Relaxed structures from a DFT study of W on Rh's site at the intrinsic stacking fault on (111) in Rh (Fm-3m)

They can include metastable forms and reference structures, such as a clean host or a free molecule. Learned potentials proposed many of the starting structures, and made any amorphous part.

A guest at one site (Rh131W), relaxed in r2SCAN:
132
Lattice="8.0634 -4.6554 0 0 9.3109 0 0 0 24.1441" pbc="T T T"
Rh 0 0 -0.001
Rh 2.687 0 -0.001
Rh 1.344 2.327 -0.001
Rh 5.375 -3.104 2.189
Rh 1.344 -0.775 2.192
Rh 4.035 -0.778 2.195
Rh 6.719 -0.776 2.189
Rh 0.001 1.552 2.192
Rh 2.687 1.552 2.192
Rh 5.376 1.552 2.189
Rh 1.344 3.883 2.195
Rh 4.032 3.88 2.189
Rh 6.716 3.878 2.195
Rh 0 6.207 2.189
Rh 2.688 6.207 2.189
Rh 6.721 -3.879 4.384
Rh 2.687 -1.55 4.384
Rh 5.374 -1.551 4.382
Rh 1.344 0.776 4.394
Rh 4.03 0.776 4.384
Rh 6.72 0.776 4.385
Rh 0.001 3.102 4.384
Rh 2.687 3.102 4.384
Rh 5.377 3.105 4.382
Rh 1.344 5.429 4.382
Rh 4.032 5.431 4.385
Rh 0.001 7.76 4.384
Rh 6.706 -2.32 6.559
Rh 0.002 0.001 6.591
Rh 2.686 0.001 6.591
Rh 5.373 0.003 6.584
Rh 8.063 -0.004 6.584
Rh 1.344 2.326 6.591
Rh 4.045 2.336 6.559
Rh 6.723 2.329 6.584
Rh 2.689 4.651 6.584
Rh 5.379 4.658 6.584
Rh 1.344 6.968 6.559
Rh 4.028 6.984 6.584
Rh 5.378 -3.102 8.775
Rh 1.344 -0.759 8.805
Rh 4.038 -0.78 8.772
Rh 6.72 -0.779 8.775
Rh 0.014 1.544 8.805
Rh 2.674 1.544 8.805
Rh 5.373 1.553 8.775
Rh 1.344 3.887 8.772
Rh 4.031 3.877 8.775
Rh 6.713 3.876 8.772
Rh 0.002 6.209 8.775
Rh 2.685 6.209 8.775
Rh 6.733 -3.885 10.966
Rh 5.378 -1.553 10.965
Rh 2.686 -1.537 10.966
W 1.344 0.776 10.998
Rh 4.018 0.77 10.966
Rh 6.72 0.776 10.968
Rh 0.012 3.095 10.966
Rh 2.676 3.095 10.966
Rh 5.373 3.102 10.965
Rh 1.344 5.434 10.965
Rh 4.032 5.431 10.968
Rh 0.002 7.774 10.966
Rh 8.056 -3.099 13.148
Rh 2.696 1.556 13.148
Rh 1.344 8.526 13.148
Rh 4.04 -0.78 13.183
Rh 6.721 -0.775 13.176
Rh 5.376 1.55 13.176
Rh 8.062 1.553 13.176
Rh 1.344 3.889 13.183
Rh 4.03 3.881 13.176
Rh 6.712 3.875 13.183
Rh 2.69 6.208 13.176
Rh 5.376 6.205 13.176
Rh 5.381 -1.555 15.369
Rh 2.691 -1.547 15.368
Rh 1.344 0.776 15.363
Rh 4.03 0.771 15.368
Rh 6.72 0.776 15.368
Rh 0.006 3.104 15.368
Rh 2.682 3.104 15.368
Rh 5.371 3.101 15.369
Rh 8.06 3.108 15.368
Rh 1.344 5.437 15.369
Rh 4.032 5.431 15.368
Rh 6.722 5.426 15.368
Rh 4.033 -2.328 17.56
Rh 6.72 -2.328 17.558
Rh 0 0 17.556
Rh 2.687 0 17.556
Rh 5.377 -0.001 17.56
Rh 1.344 2.327 17.556
Rh 4.031 2.327 17.558
Rh 6.718 2.327 17.56
Rh 0 4.657 17.56
Rh 2.688 4.657 17.56
Rh 5.374 4.654 17.56
Rh 1.344 6.984 17.558
Rh 5.375 -3.103 19.754
Rh 1.344 -0.775 19.754
Rh 4.031 -0.776 19.755
Rh 6.719 -0.776 19.754
Rh 0.001 1.551 19.754
Rh 2.687 1.551 19.754
Rh 5.376 1.552 19.754
Rh 1.344 3.879 19.755
Rh 4.033 3.88 19.754
Rh 6.72 3.88 19.755
Rh 0 6.206 19.754
Rh 2.688 6.206 19.754
Rh 6.72 -3.879 21.948
Rh 2.687 -1.552 21.948
Rh 5.375 -1.552 21.949
Rh 1.344 0.776 21.947
Rh 4.032 0.776 21.948
Rh 6.72 0.776 21.948
Rh 0 3.103 21.948
Rh 2.688 3.103 21.948
Rh 5.376 3.104 21.949
Rh 1.344 5.431 21.949
Rh 4.032 5.431 21.948
Rh 0 7.759 21.948
Rh 4.032 -2.327 24.142
Rh 6.72 -2.328 24.141
Rh 5.375 0 24.142
Rh 4.031 2.327 24.141
Rh 6.719 2.328 24.142
Rh 0 4.655 24.142
Rh 2.687 4.655 24.142
Rh 5.376 4.655 24.142
Rh 1.344 6.984 24.141

A guest at one site (Rh131W), relaxed in r2SCAN:
132
Lattice="8.0634 -4.6554 0 0 9.3109 0 0 0 24.1441" pbc="T T T"
Rh 2.688 0.001 -0.002
Rh 5.377 -0.001 0
Rh 1.345 2.327 -0.002
Rh 4.031 2.327 -0.002
Rh 2.688 4.658 0
Rh 8.062 4.654 0
Rh 5.376 -3.104 2.191
Rh 1.344 -0.775 2.188
Rh 4.031 -0.775 2.188
Rh 6.718 -0.775 2.189
Rh 0.001 1.552 2.188
Rh 2.688 1.552 2.196
Rh 5.375 1.552 2.188
Rh 1.344 3.879 2.188
Rh 4.032 3.879 2.188
Rh 6.721 3.88 2.189
Rh 0 6.207 2.191
Rh 2.688 6.206 2.189
Rh 6.723 -3.876 4.387
Rh 5.371 -1.55 4.387
Rh 8.052 -1.545 4.365
Rh 1.346 0.777 4.389
Rh 4.03 0.777 4.389
Rh 6.716 0.779 4.387
Rh 2.688 3.101 4.389
Rh 5.387 3.11 4.365
Rh 1.343 5.427 4.387
Rh 4.033 5.427 4.387
Rh 2.688 7.746 4.365
Rh 0.005 7.761 4.387
Rh 6.718 -2.326 6.585
Rh 2.688 0.011 6.597
Rh 5.382 -0.003 6.581
Rh 8.061 0 6.585
Rh 1.354 2.322 6.597
Rh 4.022 2.322 6.597
Rh 6.721 2.33 6.585
Rh 2.688 4.662 6.581
Rh 5.378 4.655 6.585
Rh 8.057 4.652 6.581
Rh 1.345 6.981 6.585
Rh 4.03 6.981 6.585
Rh 5.376 -3.104 8.779
Rh 1.357 -0.755 8.776
Rh 4.018 -0.755 8.776
Rh 6.72 -0.776 8.775
Rh 0.025 1.553 8.776
W 2.688 1.552 8.808
Rh 5.351 1.553 8.776
Rh 1.355 3.857 8.776
Rh 4.02 3.857 8.776
Rh 6.719 3.879 8.775
Rh 0 6.207 8.779
Rh 2.688 6.208 8.775
Rh 6.718 -3.879 10.964
Rh 5.376 -1.553 10.964
Rh 8.059 -1.549 10.973
Rh 1.338 0.772 10.955
Rh 4.038 0.772 10.955
Rh 6.721 0.776 10.964
Rh 2.688 3.111 10.955
Rh 5.381 3.106 10.973
Rh 1.343 5.432 10.964
Rh 4.032 5.432 10.964
Rh -0.001 7.758 10.964
Rh 2.688 7.753 10.973
Rh 5.376 -3.104 13.177
Rh 8.061 -3.101 13.18
Rh 4.03 -0.78 13.18
Rh 6.718 -0.775 13.179
Rh 2.688 1.552 13.175
Rh 5.379 1.555 13.18
Rh 1.34 3.88 13.18
Rh 4.036 3.88 13.18
Rh 6.721 3.881 13.179
Rh 0 6.207 13.177
Rh 2.688 6.205 13.179
Rh 1.345 8.531 13.18
Rh 6.721 -3.878 15.365
Rh 5.374 -1.551 15.365
Rh 8.062 -1.551 15.374
Rh 1.345 0.776 15.364
Rh 4.031 0.776 15.364
Rh 6.718 0.777 15.365
Rh 2.688 3.103 15.364
Rh 5.377 3.104 15.374
Rh 1.343 5.43 15.365
Rh 4.032 5.43 15.365
Rh 0.002 7.759 15.365
Rh 2.688 7.758 15.374
Rh 4.032 -2.328 17.558
Rh 6.72 -2.328 17.558
Rh 0 0 17.556
Rh 2.688 0 17.558
Rh 5.375 0 17.556
Rh 1.344 2.327 17.558
Rh 4.031 2.327 17.558
Rh 6.72 2.327 17.558
Rh 0 4.656 17.558
Rh 2.688 4.655 17.556
Rh 5.375 4.656 17.558
Rh 1.344 6.983 17.558
Rh 5.376 -3.104 19.753
Rh 1.344 -0.776 19.755
Rh 4.032 -0.776 19.755
Rh 6.719 -0.776 19.755
Rh 0 1.552 19.755
Rh 2.688 1.552 19.753
Rh 5.376 1.552 19.755
Rh 1.344 3.879 19.755
Rh 4.032 3.879 19.755
Rh 6.72 3.88 19.755
Rh 0 6.207 19.753
Rh 2.688 6.207 19.755
Rh 6.72 -3.879 21.948
Rh 2.688 -1.551 21.948
Rh 5.375 -1.552 21.948
Rh 1.344 0.776 21.947
Rh 4.031 0.776 21.947
Rh 6.719 0.776 21.948
Rh 0.001 3.103 21.948
Rh 2.688 3.103 21.947
Rh 5.375 3.103 21.948
Rh 1.344 5.431 21.948
Rh 4.032 5.431 21.948
Rh 0 7.759 21.948
Rh 4.032 -2.328 24.139
Rh 6.719 -2.328 24.139
Rh 6.72 2.328 24.139
Rh 0 4.655 24.139
Rh 5.376 4.655 24.139
Rh 1.344 6.983 24.139

A guest at one site (Rh131W), relaxed in r2SCAN:
132
Lattice="8.0634 -4.6554 0 0 9.3109 0 0 0 24.1441" pbc="T T T"
Rh 0 0 0.002
Rh 5.363 -3.096 2.169
Rh 1.342 -0.775 2.192
Rh 4.028 -0.772 2.192
Rh 6.718 -0.781 2.192
Rh 0 1.549 2.192
Rh 2.7 1.559 2.169
Rh 5.381 1.553 2.192
Rh 1.345 3.874 2.192
Rh 4.035 3.883 2.192
Rh 6.722 3.881 2.192
Rh 0 6.193 2.169
Rh 2.683 6.209 2.192
Rh 6.729 -3.885 4.399
Rh 2.694 -1.555 4.383
Rh 5.373 -1.553 4.386
Rh 1.335 0.771 4.399
Rh 4.032 0.779 4.386
Rh 6.722 0.774 4.386
Rh 0 3.111 4.383
Rh 2.69 3.103 4.386
Rh 5.369 3.1 4.383
Rh 1.342 5.43 4.386
Rh 4.031 5.434 4.386
Rh 0 7.77 4.399
Rh 4.031 -2.327 6.584
Rh 6.73 -2.347 6.584
W 0 0 6.581
Rh 2.666 0.001 6.584
Rh 5.376 0 6.584
Rh 1.334 2.309 6.584
Rh 4.033 2.328 6.584
Rh 6.731 2.346 6.584
Rh 0 4.654 6.584
Rh 2.688 4.655 6.584
Rh 5.397 4.656 6.584
Rh 1.333 7.001 6.584
Rh 5.369 -3.1 8.779
Rh 1.33 -0.768 8.762
Rh 4.031 -0.778 8.776
Rh 6.722 -0.775 8.776
Rh 0 1.536 8.762
Rh 2.695 1.556 8.779
Rh 5.374 1.553 8.776
Rh 1.342 3.88 8.776
Rh 4.032 3.878 8.776
Rh 6.733 3.887 8.762
Rh 0 6.199 8.779
Rh 2.689 6.209 8.776
Rh 6.721 -3.88 10.964
Rh 2.699 -1.558 10.991
Rh 5.379 -1.553 10.966
Rh 1.342 0.775 10.964
Rh 4.029 0.774 10.966
Rh 6.719 0.779 10.966
Rh 0 3.116 10.991
Rh 2.685 3.103 10.966
Rh 5.365 3.097 10.991
Rh 1.345 5.434 10.966
Rh 4.034 5.429 10.966
Rh 0 7.761 10.964
Rh 5.374 -3.102 13.179
Rh 1.345 -0.776 13.174
Rh 4.032 -0.776 13.181
Rh 6.719 -0.776 13.181
Rh 0 1.553 13.174
Rh 2.69 1.553 13.179
Rh 5.376 1.551 13.181
Rh 1.344 3.88 13.181
Rh 4.031 3.88 13.181
Rh 6.719 3.879 13.174
Rh 0 6.205 13.179
Rh 2.688 6.207 13.181
Rh 6.721 -3.88 15.365
Rh 2.688 -1.552 15.368
Rh 5.376 -1.552 15.367
Rh 1.343 0.775 15.365
Rh 4.032 0.776 15.367
Rh 6.72 0.776 15.367
Rh 0 3.104 15.368
Rh 2.688 3.104 15.367
Rh 5.375 3.103 15.368
Rh 1.344 5.432 15.367
Rh 4.032 5.431 15.367
Rh 0 7.76 15.365
Rh 4.032 -2.328 17.558
Rh 6.72 -2.329 17.558
Rh 0 0 17.555
Rh 2.687 0 17.558
Rh 5.376 0 17.557
Rh 1.344 2.327 17.558
Rh 4.032 2.328 17.558
Rh 6.72 2.328 17.558
Rh 0 4.655 17.558
Rh 2.688 4.655 17.557
Rh 5.377 4.656 17.558
Rh 1.343 6.984 17.558
Rh 5.376 -3.104 19.753
Rh 1.344 -0.776 19.754
Rh 4.032 -0.776 19.754
Rh 6.72 -0.776 19.754
Rh 0 1.552 19.754
Rh 2.688 1.552 19.753
Rh 5.376 1.552 19.754
Rh 1.344 3.88 19.754
Rh 4.032 3.879 19.754
Rh 6.72 3.88 19.754
Rh 0 6.207 19.753
Rh 2.688 6.207 19.754
Rh 6.721 -3.88 21.947
Rh 5.375 -1.552 21.945
Rh 1.343 0.775 21.947
Rh 4.032 0.776 21.945
Rh 6.72 0.776 21.945
Rh 2.688 3.104 21.945
Rh 1.344 5.431 21.945
Rh 4.032 5.432 21.945
Rh 0 7.76 21.947
Rh 2.69 -1.553 21.95
Rh 0 3.106 21.95
Rh 5.374 3.103 21.95
Rh 4.03 -2.327 24.138
Rh 6.719 -2.328 24.138
Rh 2.687 0 24.138
Rh 5.376 0 24.141
Rh 1.344 2.327 24.138
Rh 4.034 2.329 24.138
Rh 6.72 2.328 24.138
Rh 0 4.653 24.138
Rh 2.688 4.655 24.141
Rh 5.376 4.656 24.138
Rh 1.343 6.983 24.138

A guest at one site (Rh131W), relaxed in r2SCAN:
132
Lattice="8.0634 -4.6554 0 0 9.3109 0 0 0 24.1441" pbc="T T T"
Rh 6.72 -2.325 -0.002
Rh 2.688 0.011 0.011
Rh 8.062 -0.001 -0.002
Rh 1.353 2.322 0.011
Rh 4.023 2.322 0.011
Rh 6.719 2.33 -0.002
Rh 5.377 4.654 -0.002
Rh 1.346 6.982 -0.002
Rh 4.03 6.982 -0.002
Rh 5.376 -3.104 2.192
Rh 1.355 -0.757 2.193
Rh 4.021 -0.757 2.193
Rh 6.72 -0.776 2.193
Rh 0.022 1.552 2.193
W 2.688 1.552 2.192
Rh 5.353 1.552 2.193
Rh 1.355 3.86 2.193
Rh 4.021 3.86 2.193
Rh 6.719 3.879 2.193
Rh 0 6.207 2.192
Rh 2.688 6.208 2.193
Rh 5.378 -1.551 4.387
Rh 8.057 -1.548 4.39
Rh 1.354 0.782 4.374
Rh 4.022 0.782 4.374
Rh 6.72 0.773 4.387
Rh 2.688 3.092 4.374
Rh 5.382 3.107 4.39
Rh 8.061 3.105 4.387
Rh 1.346 5.433 4.387
Rh 4.03 5.433 4.387
Rh 6.719 5.429 4.387
Rh 2.688 7.752 4.39
Rh 4.033 -2.322 6.585
Rh 6.724 -2.331 6.585
Rh 2.688 0.002 6.583
Rh 5.388 -0.007 6.608
Rh 1.346 2.327 6.583
Rh 4.03 2.327 6.583
Rh 6.715 2.324 6.585
Rh 8.051 4.648 6.608
Rh 0.005 4.654 6.585
Rh 2.688 4.67 6.608
Rh 5.371 4.654 6.585
Rh 1.343 6.988 6.585
Rh 5.376 -3.104 8.778
Rh 1.344 -0.775 8.781
Rh 4.032 -0.775 8.781
Rh 6.722 -0.778 8.781
Rh 0.001 1.552 8.781
Rh 2.688 1.552 8.772
Rh 5.375 1.552 8.781
Rh 1.344 3.879 8.781
Rh 4.031 3.879 8.781
Rh 6.717 3.878 8.781
Rh 0 6.207 8.778
Rh 2.688 6.211 8.781
Rh 6.72 -3.88 10.969
Rh 5.375 -1.551 10.969
Rh 8.062 -1.551 10.963
Rh 1.345 0.777 10.965
Rh 4.031 0.777 10.965
Rh 6.719 0.776 10.969
Rh 2.688 3.102 10.965
Rh 5.377 3.105 10.963
Rh 1.344 5.431 10.969
Rh 4.031 5.431 10.969
Rh 0 7.76 10.969
Rh 2.688 7.757 10.963
Rh 5.376 -3.104 13.176
Rh 1.344 -0.776 13.176
Rh 4.032 -0.776 13.176
Rh 6.719 -0.776 13.178
Rh 0 1.552 13.176
Rh 2.688 1.552 13.172
Rh 5.375 1.552 13.176
Rh 1.344 3.879 13.176
Rh 4.031 3.879 13.176
Rh 6.72 3.88 13.178
Rh 0 6.207 13.176
Rh 2.688 6.207 13.178
Rh 6.72 -3.88 15.365
Rh 2.688 -1.551 15.364
Rh 5.376 -1.552 15.365
Rh 1.344 0.776 15.364
Rh 4.032 0.776 15.364
Rh 6.72 0.776 15.365
Rh 0 3.103 15.364
Rh 2.688 3.103 15.364
Rh 5.375 3.103 15.364
Rh 1.344 5.431 15.365
Rh 4.032 5.431 15.365
Rh 0 7.759 15.365
Rh 4.031 -2.328 17.553
Rh 6.72 -2.327 17.553
Rh 2.688 0.001 17.555
Rh 5.377 -0.001 17.558
Rh 1.345 2.327 17.555
Rh 4.031 2.327 17.555
Rh 6.72 2.328 17.553
Rh -0.001 4.655 17.553
Rh 2.688 4.657 17.558
Rh 5.376 4.655 17.553
Rh 8.062 4.655 17.558
Rh 1.344 6.983 17.553
Rh 1.344 -0.776 19.749
Rh 4.031 -0.776 19.749
Rh 6.717 -0.774 19.749
Rh 0 1.552 19.749
Rh 5.375 1.552 19.749
Rh 1.344 3.879 19.749
Rh 4.032 3.879 19.749
Rh 6.722 3.881 19.749
Rh 2.688 6.204 19.749
Rh 5.376 -3.104 19.752
Rh 2.688 1.552 19.757
Rh 0 6.207 19.752
Rh 6.723 -3.876 21.948
Rh 5.371 -1.55 21.948
Rh 8.051 -1.545 21.925
Rh 1.346 0.777 21.949
Rh 4.029 0.777 21.949
Rh 6.716 0.779 21.948
Rh 2.688 3.101 21.949
Rh 5.388 3.111 21.925
Rh 1.343 5.426 21.948
Rh 4.032 5.426 21.948
Rh 2.688 7.745 21.925
Rh 0.005 7.761 21.948
Rh 5.382 -0.004 24.14
Rh 2.688 4.663 24.14
Rh 8.057 4.652 24.14

A guest at one site (Rh131W), relaxed in r2SCAN:
132
Lattice="8.0634 -4.6554 0 0 9.3109 0 0 0 24.1441" pbc="T T T"
Rh 4.032 -2.328 -0.002
Rh 6.73 -2.347 -0.002
W 0 0 -0.002
Rh 2.666 0 -0.002
Rh 5.376 0 -0.002
Rh 1.333 2.309 -0.002
Rh 4.032 2.328 -0.002
Rh 6.73 2.347 -0.002
Rh 0 4.655 -0.002
Rh 2.688 4.655 -0.002
Rh 5.397 4.655 -0.002
Rh 1.333 7.002 -0.002
Rh 5.37 -3.1 2.195
Rh 1.334 -0.77 2.18
Rh 4.031 -0.778 2.193
Rh 6.722 -0.775 2.193
Rh 0 1.541 2.18
Rh 2.694 1.555 2.195
Rh 5.374 1.553 2.193
Rh 1.342 3.88 2.193
Rh 4.032 3.877 2.193
Rh 6.729 3.885 2.18
Rh 0 6.2 2.195
Rh 2.69 6.209 2.193
Rh 6.722 -3.881 4.386
Rh 2.701 -1.559 4.41
Rh 5.381 -1.554 4.387
Rh 1.342 0.775 4.386
Rh 4.028 0.772 4.387
Rh 6.719 0.781 4.387
Rh 0 3.119 4.41
Rh 2.683 3.102 4.387
Rh 5.362 3.096 4.41
Rh 1.345 5.437 4.387
Rh 4.036 5.428 4.387
Rh 0 7.761 4.386
Rh 4.033 -2.329 6.589
Rh 6.72 -2.328 6.589
Rh 0 0 6.58
Rh 2.687 -0.001 6.589
Rh 5.376 0 6.586
Rh 1.343 2.327 6.589
Rh 4.03 2.327 6.589
Rh 6.719 2.329 6.589
Rh 0 4.657 6.589
Rh 2.688 4.655 6.586
Rh 5.376 4.655 6.589
Rh 1.344 6.984 6.589
Rh 5.373 -3.102 8.774
Rh 1.343 -0.775 8.777
Rh 4.032 -0.776 8.78
Rh 6.72 -0.775 8.78
Rh 0 1.551 8.777
Rh 2.69 1.553 8.774
Rh 5.375 1.552 8.78
Rh 1.344 3.88 8.78
Rh 4.031 3.879 8.78
Rh 6.72 3.88 8.777
Rh 0 6.205 8.774
Rh 2.688 6.207 8.78
Rh 6.72 -3.88 10.965
Rh 2.687 -1.551 10.967
Rh 5.376 -1.552 10.966
Rh 1.343 0.776 10.965
Rh 4.031 0.776 10.966
Rh 6.72 0.776 10.966
Rh 0 3.102 10.967
Rh 2.688 3.103 10.966
Rh 5.377 3.104 10.967
Rh 1.344 5.432 10.966
Rh 4.032 5.431 10.966
Rh 0 7.76 10.965
Rh 5.377 -3.104 13.174
Rh 1.343 -0.776 13.176
Rh 4.031 -0.776 13.175
Rh 6.72 -0.776 13.175
Rh 0 1.551 13.176
Rh 2.687 1.551 13.174
Rh 5.376 1.552 13.175
Rh 1.344 3.879 13.175
Rh 4.032 3.879 13.175
Rh 6.72 3.88 13.176
Rh 0 6.209 13.174
Rh 2.688 6.208 13.175
Rh 6.72 -3.88 15.364
Rh 2.69 -1.553 15.367
Rh 5.375 -1.552 15.361
Rh 1.343 0.775 15.364
Rh 4.032 0.776 15.361
Rh 6.72 0.775 15.361
Rh 0 3.106 15.367
Rh 2.688 3.104 15.361
Rh 5.373 3.102 15.367
Rh 1.344 5.431 15.361
Rh 4.031 5.432 15.361
Rh 0 7.76 15.364
Rh 4.03 -2.327 17.551
Rh 6.719 -2.329 17.552
Rh 0 0 17.561
Rh 2.687 0.001 17.552
Rh 5.376 0 17.555
Rh 1.344 2.327 17.552
Rh 4.033 2.329 17.551
Rh 6.72 2.328 17.552
Rh 0 4.654 17.551
Rh 2.688 4.655 17.555
Rh 5.376 4.656 17.552
Rh 1.343 6.983 17.552
Rh 5.362 -3.096 19.73
Rh 2.701 1.559 19.73
Rh 0 6.192 19.73
Rh 1.342 -0.775 19.755
Rh 4.028 -0.772 19.753
Rh 6.719 -0.781 19.753
Rh 0 1.55 19.755
Rh 5.381 1.554 19.753
Rh 1.345 3.874 19.753
Rh 4.036 3.883 19.753
Rh 6.722 3.881 19.755
Rh 2.683 6.209 19.753
Rh 2.694 -1.555 21.946
Rh 5.374 -1.553 21.948
Rh 4.031 0.778 21.948
Rh 6.722 0.775 21.948
Rh 0 3.111 21.946
Rh 2.69 3.102 21.948
Rh 5.37 3.1 21.946
Rh 1.342 5.43 21.948
Rh 4.032 5.434 21.948
Rh 6.729 -3.885 21.961
Rh 1.334 0.77 21.961
Rh 0 7.77 21.961
